Relaxed structures: LaAl0.5Y0.5O3/La0.5Bi0.5ScO3 on La0.5Bi0.5ScO3(001)

Each layer is strained to the substrate's lattice, and an alloy is one ordered cell. In a superlattice, the layers' middles were held while the interfaces relaxed.

Bulk LaAl0.5Y0.5O3, strained in its (001) plane, started from a⁻a⁻c⁺ tilts (LaAl0.5Y0.5O3), relaxed in r2SCAN:
{"group": "P2_1/c", "cell": {"a": 5.715, "b": 5.715, "c": 9.814, "beta": 124.94}, "sites": [["Al", "2b", 0.5, 0, 0], ["La", "4e", 0.2623, 0.0365, 0.252], ["O", "4e", 0.1747, 0.026, 0.769], ["O", "4e", 0.2814, 0.6945, 0.5498], ["O", "4e", 0.361, 0.225, 0.5513], ["Y", "2c", 0, 0, 0.5]]}

Bulk LaAl0.5Y0.5O3, strained in its (001) plane, started from a⁻a⁻c⁻ tilts (LaAl0.5Y0.5O3), relaxed in r2SCAN:
{"group": "P-1", "cell": {"a": 5.597, "b": 5.653, "c": 5.715, "alpha": 61.08, "beta": 60.75, "gamma": 61.06}, "sites": [["Al", "1a", 0, 0, 0], ["La", "2i", 0.258, 0.2461, 0.2326], ["O", "2i", 0.1324, 0.7781, 0.3303], ["O", "2i", 0.2652, 0.6949, 0.841], ["O", "2i", 0.2992, 0.1648, 0.8131], ["Y", "1h", 0.5, 0.5, 0.5]]}

A superlattice of the two layers (6 Al, 6 Bi, 18 La, 72 O, 11 Sc and 7 Y atoms), relaxed in r2SCAN:
120
Lattice="5.715 0 0 0 5.715 0 0.3072 0 48.4069" pbc="T T T"
Sc 5.705 0.004 0.03
O 3.909 0.967 0.369
O 4.7 3.927 0.547
O 0.567 0.175 2.071
Bi 5.658 2.684 2.113
O 2.163 3.059 2.113
La 2.891 5.49 2.094
O 4.561 4.004 3.593
O 3.931 1.109 3.748
Sc 5.716 0.009 4.083
Sc 2.845 2.866 4.105
O 1.735 4.599 4.471
O 1.13 1.729 4.582
La 2.831 0.238 6.099
O 3.495 2.721 6.097
Bi 0.067 3.062 6.101
O 5.165 5.523 6.093
O 1.135 1.728 7.596
O 1.763 4.607 7.747
Sc 5.715 0 8.095
Sc 2.857 2.857 8.095
O 3.952 1.108 8.444
O 4.58 3.987 8.595
O 0.543 0.194 10.119
Bi 5.653 2.674 10.119
O 2.219 3.005 10.119
La 2.888 5.486 10.119
O 4.58 3.987 11.643
O 3.952 1.108 11.794
Sc 5.715 0 12.143
Sc 2.857 2.857 12.143
O 1.763 4.607 12.491
O 1.135 1.728 12.642
La 2.827 0.229 14.167
O 3.496 2.71 14.167
Bi 5.777 3.041 14.167
O 5.172 5.521 14.167
O 1.138 1.725 15.687
O 1.764 4.606 15.84
Sc 5.718 0 16.197
Sc 2.859 2.856 16.187
O 3.955 1.107 16.54
O 4.582 3.985 16.691
O 0.545 0.192 18.226
Bi 5.652 2.674 18.221
O 2.219 3 18.205
La 2.892 5.481 18.214
O 4.588 3.991 19.746
O 3.961 1.09 19.883
Sc 2.856 2.84 20.213
Sc 5.722 0.006 20.268
O 1.778 4.605 20.589
O 1.159 1.714 20.749
La 2.828 0.2 22.244
O 3.531 2.683 22.186
Bi 5.768 3.066 22.292
O 5.197 5.545 22.339
O 1.02 1.638 23.841
O 1.588 4.667 23.912
Al 5.715 0.003 24.244
Y 2.864 2.87 24.289
O 4.157 1.084 24.663
O 4.65 4.152 24.68
O 0.568 0.184 26.118
La 5.685 2.645 26.26
La 2.948 5.511 26.306
O 2.36 2.997 26.439
O 4.01 1.294 27.883
O 4.447 3.975 27.89
Y 5.779 0.002 28.292
Al 2.923 2.858 28.298
O 1.399 1.741 28.7
O 1.837 4.428 28.704
O 3.487 2.713 30.153
La 2.889 0.208 30.291
La 5.867 3.066 30.323
O 5.27 5.567 30.457
O 1.201 1.572 31.905
O 1.647 4.603 31.917
Al 5.833 0 32.318
Y 2.976 2.857 32.318
O 4.304 1.112 32.718
O 4.75 4.143 32.73
O 0.679 0.148 34.176
La 5.798 2.649 34.313
La 3.058 5.506 34.345
O 2.462 3.006 34.482
O 4.106 1.286 35.927
O 4.552 3.969 35.939
Y 5.88 0 36.34
Al 3.023 2.857 36.34
O 1.494 1.746 36.74
O 1.94 4.429 36.753
O 3.584 2.709 38.198
La 2.988 0.209 38.335
La 0.248 3.066 38.367
O 5.367 5.567 38.504
O 1.296 1.568 39.932
O 1.741 4.598 39.943
Y 3.07 2.854 40.342
Al 5.925 5.711 40.337
O 4.395 1.107 40.733
O 4.841 4.139 40.742
O 0.77 0.137 42.17
La 5.895 2.645 42.312
La 3.147 5.502 42.348
O 2.55 2.996 42.486
O 4.21 1.293 43.916
O 4.635 3.968 43.908
Al 3.12 2.855 44.328
Y 5.969 5.707 44.31
O 1.592 1.728 44.712
O 2.019 4.412 44.728
O 3.693 2.701 46.196
La 3.075 0.227 46.305
La 0.353 3.075 46.302
O 5.386 5.465 46.434
O 1.366 1.663 47.867
O 1.963 4.614 47.912
Y 3.153 2.843 48.368
